Relaxed structures: Pmc21 InGaN2(100) [wurtzite (11-20)] on Pm-3m SrTiO3(110)

2 cells of InGaN2(100) on 3 of SrTiO3(110), with [001] along [1-10]; the film is strained by +1.3% and +0.1% in the plane and −0.3% along its normal. The learned potential PET-MAD placed the film on the substrate, for up to three pairs of terminations. DFT then relaxed up to 6 Å on each side of the interface, with the rest of the substrate held and the rest of the film rigid, and the same atoms of each slab alone.

The interface (28 Ga, 28 In, 56 N, 63 O, 21 Sr and 21 Ti atoms), relaxed in r2SCAN+rVV10:
217
Lattice="0 5.5182 0 -11.7059 0 0 0 0 56" pbc="T T F"
O -9.752 4.438 7.204
O -5.85 4.438 7.204
O -1.948 4.438 7.204
O -11.704 2.602 8.11
O -7.802 2.602 8.11
O -3.9 2.602 8.11
Ti -9.754 3.034 8.233
Ti -5.852 3.034 8.233
Ti -1.95 3.034 8.233
Sr -11.704 0.075 8.286
Sr -7.802 0.075 8.286
Sr -3.901 0.075 8.286
O -9.754 1.203 9.523
O -5.852 1.203 9.523
O -1.95 1.203 9.523
O -9.755 3.964 9.783
O -5.854 3.964 9.783
O -1.952 3.964 9.783
Ti -9.753 0.065 11.01
Ti -5.851 0.065 11.01
Ti -1.949 0.065 11.01
O -7.804 5.502 11.018
O -3.902 5.502 11.018
O 0 5.502 11.018
Sr -11.705 2.793 11.056
Sr -7.803 2.793 11.056
Sr -3.901 2.793 11.056
O -9.755 1.38 12.403
O -5.853 1.38 12.403
O -1.951 1.38 12.403
O -9.755 4.139 12.403
O -5.853 4.139 12.403
O -1.951 4.139 12.403
Sr -7.804 0 13.782
Sr -3.902 0 13.782
Sr 0 0 13.782
Ti -9.755 2.759 13.782
O -7.804 2.759 13.782
Ti -5.853 2.759 13.782
O -3.902 2.759 13.782
Ti -1.951 2.759 13.782
O 0 2.759 13.782
O -9.755 1.38 15.162
O -5.853 1.38 15.162
O -1.951 1.38 15.162
O -9.755 4.139 15.162
O -5.853 4.139 15.162
O -1.951 4.139 15.162
Ti -9.755 0 16.542
O -7.804 0 16.542
Ti -5.853 0 16.542
O -3.902 0 16.542
Ti -1.951 0 16.542
O 0 0 16.542
Sr -7.804 2.759 16.542
Sr -3.902 2.759 16.542
Sr 0 2.759 16.542
O -9.755 1.38 17.921
O -5.853 1.38 17.921
O -1.951 1.38 17.921
O -9.755 4.139 17.921
O -5.853 4.139 17.921
O -1.951 4.139 17.921
Sr -7.804 0 19.301
Sr -3.902 0 19.301
Sr 0 0 19.301
Ti -9.755 2.759 19.301
O -7.804 2.759 19.301
Ti -5.853 2.759 19.301
O -3.902 2.759 19.301
Ti -1.951 2.759 19.301
O 0 2.759 19.301
O -9.757 1.27 20.568
O -5.871 4.198 20.625
O -5.875 1.438 20.728
O -1.901 1.371 20.708
O -1.948 4.115 20.679
O -9.734 4.053 20.789
O -3.889 0.087 21.95
Ti -9.79 0.012 22.007
Sr -3.913 2.72 21.989
Sr -7.695 2.779 21.956
Sr -0.145 2.767 21.982
O -7.772 0.002 22.128
Ti -2.017 0.023 22.124
Ti -5.833 5.507 22.15
O -0.002 5.455 22.091
O -9.768 1.689 23.137
O -5.566 3.999 23.292
O -2.237 3.964 23.444
O -1.957 1.225 23.563
O -5.769 1.313 23.628
O -9.749 4.565 23.68
O -11.694 2.892 24.503
Ti -9.851 2.856 24.532
O -7.815 2.894 24.49
Sr -11.673 0.203 24.782
Sr -7.961 0.272 24.756
Sr -3.884 5.447 24.841
Ti -6.1 2.918 24.916
Ti -1.879 2.939 25.007
O -6.179 4.633 25.604
O -3.554 2.31 25.655
O -9.575 1.718 25.897
O -1.691 4.46 25.982
N -6.11 2.324 26.962
N -0.54 2.084 27.089
N -10.49 4.87 27.054
Ga -10.512 1.271 27.442
Ga -4.377 1.57 27.382
Ga -0.446 3.987 27.424
Ga -5.977 4.274 27.437
N -4.336 5.207 27.353
In -7.277 1.48 28.667
In -9.312 4.154 28.702
N -7.223 4.798 28.817
In -1.469 1.386 28.854
N -9.384 1.968 28.872
In -3.344 4.269 28.911
N -3.488 2.124 28.984
N -1.287 4.749 28.992
N -6.251 2.234 30.431
Ga -10.25 1.392 30.547
N -0.317 2.193 30.508
Ga -6.303 4.203 30.518
N -10.304 4.95 30.474
Ga -4.457 1.45 30.55
Ga -0.373 4.152 30.58
N -4.541 5.016 30.554
In -7.258 1.422 32.18
In -1.405 1.422 32.18
N -9.347 2.006 32.179
N -3.494 2.006 32.179
In -9.281 4.191 32.178
In -3.428 4.191 32.178
N -7.194 4.759 32.178
N -1.341 4.759 32.178
Ga -10.255 1.431 33.843
Ga -4.402 1.431 33.843
N -6.18 2.228 33.845
N -0.327 2.228 33.845
Ga -6.28 4.183 33.843
Ga -0.427 4.183 33.843
N -10.357 4.989 33.843
N -4.504 4.989 33.843
In -7.258 1.422 35.51
In -1.405 1.422 35.51
N -9.347 2.006 35.509
N -3.494 2.006 35.509
In -9.281 4.191 35.507
In -3.428 4.191 35.507
N -7.194 4.759 35.508
N -1.341 4.759 35.508
Ga -10.255 1.431 37.173
Ga -4.402 1.431 37.173
N -6.18 2.228 37.174
N -0.327 2.228 37.174
Ga -6.28 4.183 37.173
Ga -0.427 4.183 37.173
N -10.357 4.989 37.172
N -4.504 4.989 37.172
In -7.258 1.422 38.839
In -1.405 1.422 38.839
N -9.347 2.006 38.838
N -3.494 2.006 38.838
In -9.281 4.191 38.837
In -3.428 4.191 38.837
N -7.194 4.759 38.837
N -1.341 4.759 38.837
Ga -10.255 1.431 40.503
Ga -4.402 1.431 40.503
N -6.18 2.228 40.504
N -0.327 2.228 40.504
Ga -6.28 4.183 40.503
Ga -0.427 4.183 40.503
N -10.357 4.989 40.502
N -4.504 4.989 40.502
In -7.258 1.422 42.169
In -1.405 1.422 42.169
N -9.347 2.006 42.168
N -3.494 2.006 42.168
In -9.281 4.191 42.167
In -3.428 4.191 42.167
N -7.194 4.759 42.167
N -1.341 4.759 42.167
Ga -10.255 1.431 43.833
Ga -4.402 1.431 43.833
N -6.18 2.228 43.834
N -0.327 2.228 43.834
Ga -6.28 4.183 43.832
Ga -0.427 4.183 43.832
N -10.357 4.989 43.832
N -4.504 4.989 43.832
In -7.254 1.426 45.488
In -1.401 1.426 45.488
N -9.347 2 45.486
N -3.494 2 45.486
In -9.28 4.187 45.483
In -3.427 4.187 45.483
N -7.187 4.758 45.486
N -1.334 4.758 45.486
Ga -10.248 1.437 47.181
Ga -4.395 1.437 47.181
N -6.17 2.237 47.191
N -0.317 2.237 47.191
Ga -6.284 4.197 47.179
Ga -0.431 4.197 47.179
N -10.363 4.996 47.188
N -4.51 4.996 47.188
In -7.386 1.319 48.675
In -1.533 1.319 48.675
In -9.147 4.076 48.671
In -3.294 4.076 48.671
N -9.347 2.027 48.787
N -3.494 2.027 48.787
N -7.189 4.788 48.78
N -1.335 4.788 48.78

The strained slab of Pmc21 InGaN2(100) [wurtzite (11-20)] alone (28 Ga, 28 In and 56 N atoms), relaxed in r2SCAN+rVV10:
112
Lattice="0 5.5182 0 -11.7059 0 0 0 0 35.84" pbc="T T F"
N -6.186 2.285 7.113
N -0.333 2.285 7.113
N -10.348 5.044 7.112
N -4.495 5.045 7.112
Ga -10.486 1.331 7.43
Ga -4.633 1.331 7.43
Ga -6.047 4.09 7.43
Ga -0.194 4.09 7.43
In -7.293 1.445 8.725
In -1.44 1.445 8.725
In -9.241 4.204 8.724
In -3.388 4.204 8.723
N -9.348 2.031 8.834
N -3.495 2.032 8.834
N -7.186 4.79 8.834
N -1.333 4.79 8.834
N -6.196 2.223 10.448
N -0.344 2.223 10.448
N -10.338 4.984 10.446
N -4.485 4.984 10.446
Ga -10.273 1.425 10.495
Ga -4.42 1.425 10.495
Ga -6.26 4.182 10.494
Ga -0.407 4.182 10.494
In -7.254 1.426 12.125
In -1.401 1.426 12.125
N -9.343 2.009 12.124
N -3.49 2.009 12.124
In -9.277 4.194 12.123
In -3.424 4.194 12.123
N -7.19 4.762 12.123
N -1.337 4.762 12.123
Ga -10.251 1.435 13.789
Ga -4.398 1.435 13.789
N -6.176 2.231 13.79
N -0.323 2.231 13.79
Ga -6.276 4.186 13.789
Ga -0.423 4.186 13.789
N -10.353 4.993 13.788
N -4.5 4.993 13.788
In -7.254 1.426 15.455
In -1.401 1.426 15.455
N -9.343 2.009 15.454
N -3.49 2.009 15.454
In -9.277 4.194 15.453
In -3.424 4.194 15.453
N -7.19 4.762 15.453
N -1.337 4.762 15.453
Ga -10.251 1.435 17.118
Ga -4.398 1.435 17.118
N -6.176 2.231 17.119
N -0.323 2.231 17.119
Ga -6.276 4.186 17.118
Ga -0.423 4.186 17.118
N -10.353 4.993 17.118
N -4.5 4.993 17.118
In -7.254 1.426 18.785
In -1.401 1.426 18.785
N -9.343 2.009 18.784
N -3.49 2.009 18.784
In -9.277 4.194 18.782
In -3.424 4.194 18.782
N -7.19 4.762 18.783
N -1.337 4.762 18.783
Ga -10.251 1.435 20.448
Ga -4.398 1.435 20.448
N -6.176 2.231 20.449
N -0.323 2.231 20.449
Ga -6.276 4.186 20.448
Ga -0.423 4.186 20.448
N -10.353 4.993 20.447
N -4.5 4.993 20.447
In -7.254 1.426 22.114
In -1.401 1.426 22.114
N -9.343 2.009 22.113
N -3.49 2.009 22.113
In -9.277 4.194 22.112
In -3.424 4.194 22.112
N -7.19 4.762 22.112
N -1.337 4.762 22.112
Ga -10.251 1.435 23.778
Ga -4.398 1.435 23.778
N -6.176 2.231 23.779
N -0.323 2.231 23.779
Ga -6.276 4.186 23.777
Ga -0.423 4.186 23.777
N -10.353 4.993 23.777
N -4.5 4.993 23.777
In -7.25 1.429 25.433
In -1.397 1.429 25.433
N -9.343 2.004 25.432
N -3.49 2.004 25.432
In -9.276 4.19 25.428
In -3.423 4.19 25.428
N -7.183 4.762 25.431
N -1.33 4.762 25.431
Ga -10.244 1.44 27.126
Ga -4.391 1.44 27.126
N -6.166 2.241 27.136
N -0.313 2.241 27.136
Ga -6.28 4.2 27.124
Ga -0.427 4.2 27.124
N -10.359 5 27.134
N -4.506 5 27.134
In -7.382 1.322 28.62
In -1.529 1.322 28.62
In -9.143 4.08 28.616
In -3.29 4.08 28.616
N -9.343 2.03 28.732
N -3.49 2.03 28.732
N -7.185 4.791 28.725
N -1.331 4.791 28.725

The interface (28 Ga, 28 In, 56 N, 63 O, 21 Sr and 21 Ti atoms), relaxed in r2SCAN+rVV10:
217
Lattice="0 5.5182 0 -11.7059 0 0 0 0 56" pbc="T T F"
O -9.752 4.438 7.067
O -5.85 4.438 7.067
O -1.948 4.438 7.067
O -11.704 2.602 7.972
O -7.802 2.602 7.972
O -3.9 2.602 7.972
Sr -11.704 0.075 8.149
Sr -7.802 0.075 8.149
Sr -3.901 0.075 8.149
Ti -9.754 3.034 8.095
Ti -5.852 3.034 8.095
Ti -1.95 3.034 8.095
O -9.754 1.203 9.385
O -5.852 1.203 9.385
O -1.95 1.203 9.385
O -9.755 3.964 9.646
O -5.854 3.964 9.646
O -1.952 3.964 9.646
Ti -9.753 0.065 10.873
Ti -5.851 0.065 10.873
Ti -1.949 0.065 10.873
Sr -11.705 2.793 10.919
Sr -7.803 2.793 10.919
Sr -3.901 2.793 10.919
O -7.804 5.502 10.88
O -3.902 5.502 10.88
O 0 5.502 10.88
O -9.755 1.38 12.265
O -5.853 1.38 12.265
O -1.951 1.38 12.265
O -9.755 4.139 12.265
O -5.853 4.139 12.265
O -1.951 4.139 12.265
Sr -7.804 0 13.645
Sr -3.902 0 13.645
Sr 0 0 13.645
Ti -9.755 2.759 13.645
O -7.804 2.759 13.645
Ti -5.853 2.759 13.645
O -3.902 2.759 13.645
Ti -1.951 2.759 13.645
O 0 2.759 13.645
O -9.755 1.38 15.024
O -5.853 1.38 15.024
O -1.951 1.38 15.024
O -9.755 4.139 15.024
O -5.853 4.139 15.024
O -1.951 4.139 15.024
Ti -9.755 0 16.404
O -7.804 0 16.404
Ti -5.853 0 16.404
O -3.902 0 16.404
Ti -1.951 0 16.404
O 0 0 16.404
Sr -7.804 2.759 16.404
Sr -3.902 2.759 16.404
Sr 0 2.759 16.404
O -9.755 1.38 17.784
O -5.853 1.38 17.784
O -1.951 1.38 17.784
O -9.755 4.139 17.784
O -5.853 4.139 17.784
O -1.951 4.139 17.784
Sr -7.804 0 19.163
Sr -3.902 0 19.163
Sr 0 0 19.163
Ti -9.755 2.759 19.163
O -7.804 2.759 19.163
Ti -5.853 2.759 19.163
O -3.902 2.759 19.163
Ti -1.951 2.759 19.163
O 0 2.759 19.163
O -1.938 4.114 20.525
O -9.706 4.201 20.484
O -5.906 4.182 20.486
O -9.729 1.444 20.595
O -5.867 1.419 20.631
O -1.945 1.382 20.566
Ti -9.798 0.025 21.807
Sr -7.711 2.804 21.775
O -3.911 5.484 21.838
Sr -0.219 2.738 21.92
O -11.696 5.492 21.874
Ti -5.813 0.005 21.993
Sr -3.834 2.715 21.954
O -7.795 5.518 22.002
Ti -2.027 5.487 22.041
O -5.7 3.9 23.165
O -9.801 4.104 23.192
O -1.994 4.039 23.291
O -9.857 1.188 23.407
O -1.99 1.238 23.418
O -5.693 1.177 23.528
O -7.79 2.541 24.231
Sr -0.008 0.006 24.445
Ti -9.8 2.792 24.401
Sr -7.992 5.512 24.496
O -11.692 2.715 24.681
Ti -6.11 2.871 24.733
Sr -3.929 5.503 24.826
O -3.735 2.631 25.336
Ti -1.833 2.999 25.28
O -6.198 4.494 25.565
O -1.804 4.708 25.822
O -9.3 3.463 25.938
N -6.535 2.217 27.045
N -1.18 2.412 27.16
In -6.369 0.133 27.4
In -4.529 2.981 27.371
In -10.778 3.151 27.375
N -10.752 5.291 27.355
In -1.053 0.302 27.501
N -4.365 5.085 27.479
Ga -7.644 2.9 28.667
Ga -9.588 0.218 28.809
N -9.454 2.173 28.788
N -7.791 4.869 28.774
N -3.553 2.097 29.034
Ga -1.839 2.951 29.024
Ga -3.676 0.149 29.121
N -1.918 4.868 29.131
In -6.758 0.151 30.542
N -6.803 2.346 30.494
N -0.809 2.349 30.599
In -10.406 2.945 30.567
In -4.716 2.918 30.636
N -10.356 5.125 30.585
In -0.718 0.172 30.672
N -4.666 5.094 30.702
Ga -9.51 0.166 32.259
Ga -3.657 0.166 32.259
N -9.41 2.122 32.26
N -3.557 2.122 32.26
Ga -7.633 2.918 32.259
Ga -1.78 2.918 32.259
N -7.735 4.878 32.258
N -1.882 4.878 32.258
In -6.659 0.159 33.923
In -0.805 0.159 33.923
N -6.724 2.344 33.924
N -0.871 2.344 33.924
In -10.488 2.927 33.925
In -4.635 2.927 33.925
N -10.425 5.109 33.923
N -4.572 5.109 33.923
Ga -9.51 0.166 35.588
Ga -3.657 0.166 35.588
N -9.41 2.122 35.59
N -3.557 2.122 35.59
Ga -7.633 2.918 35.589
Ga -1.78 2.918 35.589
N -7.735 4.878 35.588
N -1.882 4.878 35.588
In -6.659 0.159 37.252
In -0.805 0.159 37.252
N -6.724 2.344 37.254
N -0.871 2.344 37.254
In -10.488 2.927 37.255
In -4.635 2.927 37.255
N -10.425 5.109 37.253
N -4.572 5.109 37.253
Ga -9.51 0.166 38.918
Ga -3.657 0.166 38.918
N -9.41 2.122 38.919
N -3.557 2.122 38.919
Ga -7.633 2.918 38.918
Ga -1.78 2.918 38.918
N -7.735 4.878 38.918
N -1.882 4.878 38.918
In -6.659 0.159 40.582
In -0.805 0.159 40.582
N -6.724 2.344 40.583
N -0.871 2.344 40.583
In -10.488 2.927 40.584
In -4.635 2.927 40.584
N -10.425 5.109 40.583
N -4.572 5.109 40.583
Ga -9.51 0.166 42.248
Ga -3.657 0.166 42.248
N -9.41 2.122 42.249
N -3.557 2.122 42.249
Ga -7.633 2.918 42.248
Ga -1.78 2.918 42.248
N -7.735 4.878 42.247
N -1.882 4.878 42.247
In -6.659 0.159 43.912
In -0.805 0.159 43.912
N -6.724 2.344 43.913
N -0.871 2.344 43.913
In -10.488 2.927 43.914
In -4.635 2.927 43.914
N -10.425 5.109 43.912
N -4.572 5.109 43.912
Ga -9.496 0.168 45.539
Ga -3.643 0.168 45.539
Ga -7.652 2.926 45.54
Ga -1.799 2.926 45.54
N -9.431 2.127 45.592
N -3.578 2.127 45.592
N -7.717 4.887 45.591
N -1.864 4.887 45.591
N -6.73 2.321 47.207
N -0.877 2.321 47.207
N -10.417 5.08 47.206
N -4.564 5.08 47.206
In -6.62 0.141 47.313
In -0.767 0.141 47.313
In -10.526 2.9 47.315
In -4.673 2.9 47.315
Ga -9.282 0.248 48.61
Ga -3.429 0.248 48.61
Ga -7.864 3.007 48.611
Ga -2.011 3.007 48.611
N -9.42 2.054 48.931
N -3.567 2.054 48.931
N -7.727 4.814 48.927
N -1.874 4.814 48.927

The strained slab of Pmc21 InGaN2(100) [wurtzite (11-20)] alone (28 Ga, 28 In and 56 N atoms), relaxed in r2SCAN+rVV10:
112
Lattice="0 5.5182 0 -11.7059 0 0 0 0 35.84" pbc="T T F"
N -6.719 2.332 7.122
N -0.866 2.332 7.122
N -10.439 5.091 7.122
N -4.586 5.091 7.123
In -6.553 0.271 7.199
In -0.7 0.271 7.199
In -10.605 3.03 7.199
In -4.752 3.03 7.199
Ga -9.527 0.156 8.718
Ga -3.674 0.156 8.718
N -9.404 2.113 8.701
N -3.551 2.113 8.701
Ga -7.631 2.915 8.718
Ga -1.778 2.915 8.718
N -7.754 4.872 8.701
N -1.902 4.872 8.701
In -6.668 0.162 10.4
In -0.815 0.162 10.4
N -6.73 2.347 10.416
N -0.877 2.347 10.416
In -10.49 2.923 10.4
In -4.637 2.923 10.4
N -10.428 5.107 10.417
N -4.575 5.107 10.416
Ga -9.518 0.169 12.06
Ga -3.665 0.169 12.06
N -9.418 2.124 12.062
N -3.565 2.124 12.062
Ga -7.641 2.92 12.061
Ga -1.788 2.92 12.061
N -7.743 4.881 12.06
N -1.89 4.881 12.06
In -6.666 0.161 13.725
In -0.813 0.161 13.725
N -6.732 2.346 13.726
N -0.879 2.346 13.726
In -10.496 2.93 13.727
In -4.643 2.93 13.727
N -10.432 5.111 13.725
N -4.58 5.111 13.725
Ga -9.518 0.169 15.39
Ga -3.665 0.169 15.39
N -9.418 2.124 15.391
N -3.565 2.124 15.391
Ga -7.641 2.92 15.39
Ga -1.788 2.92 15.39
N -7.743 4.881 15.39
N -1.89 4.881 15.39
In -6.666 0.161 17.054
In -0.813 0.161 17.054
N -6.732 2.346 17.055
N -0.879 2.346 17.055
In -10.496 2.93 17.057
In -4.643 2.93 17.057
N -10.432 5.111 17.055
N -4.58 5.111 17.055
Ga -9.518 0.169 18.72
Ga -3.665 0.169 18.72
N -9.418 2.124 18.721
N -3.565 2.124 18.721
Ga -7.641 2.92 18.72
Ga -1.788 2.92 18.72
N -7.743 4.881 18.719
N -1.89 4.881 18.719
In -6.666 0.161 20.384
In -0.813 0.161 20.384
N -6.732 2.346 20.385
N -0.879 2.346 20.385
In -10.496 2.93 20.386
In -4.643 2.93 20.386
N -10.432 5.111 20.384
N -4.58 5.111 20.384
Ga -9.518 0.169 22.049
Ga -3.665 0.169 22.049
Ga -7.641 2.92 22.05
Ga -1.788 2.92 22.05
N -7.743 4.881 22.049
N -1.89 4.881 22.049
N -9.418 2.124 22.051
N -3.565 2.124 22.051
In -6.666 0.161 23.713
In -0.813 0.161 23.713
N -6.732 2.346 23.715
N -0.879 2.346 23.715
In -10.496 2.93 23.716
In -4.643 2.93 23.716
N -10.432 5.111 23.714
N -4.58 5.111 23.714
Ga -9.504 0.171 25.341
Ga -3.651 0.171 25.341
Ga -7.66 2.929 25.341
Ga -1.806 2.929 25.341
N -9.439 2.13 25.393
N -3.586 2.13 25.393
N -7.725 4.889 25.393
N -1.872 4.889 25.393
N -6.738 2.324 27.008
N -0.885 2.324 27.008
N -10.425 5.083 27.008
N -4.572 5.083 27.008
In -6.628 0.143 27.114
In -0.775 0.143 27.114
In -10.534 2.902 27.116
In -4.681 2.902 27.116
Ga -9.29 0.25 28.412
Ga -3.437 0.25 28.412
Ga -7.872 3.01 28.413
Ga -2.019 3.01 28.413
N -9.428 2.057 28.733
N -3.575 2.057 28.733
N -7.735 4.816 28.729
N -1.882 4.816 28.729
